Relaxed structures from a DFT study of gaseous WCl5; name: tungsten pentachloride

They can include metastable forms and fragments. An ion may have rearranged or come apart. Learned potentials proposed many of the starting structures.

The cation of WCl5 (5 Cl and 1 W atoms, charge +1, singlet), relaxed in ωB97X-D3(BJ):
6
pbc="F F F"
W 0 0.001 0.001
Cl 0.653 0.272 -2.117
Cl -2.09 -0.07 -0.655
Cl -0.656 -0.273 2.116
Cl 1.173 -1.848 0.123
Cl 0.92 1.918 0.532

The anion of WCl5 (5 Cl and 1 W atoms, charge -1, triplet), relaxed in ωB97X-D3(BJ):
6
pbc="F F F"
W 0.001 0 0.001
Cl 0.79 0.268 -2.239
Cl -2.149 0.045 -0.76
Cl -0.793 -0.27 2.24
Cl 1.117 -1.984 0.152
Cl 1.034 1.941 0.606
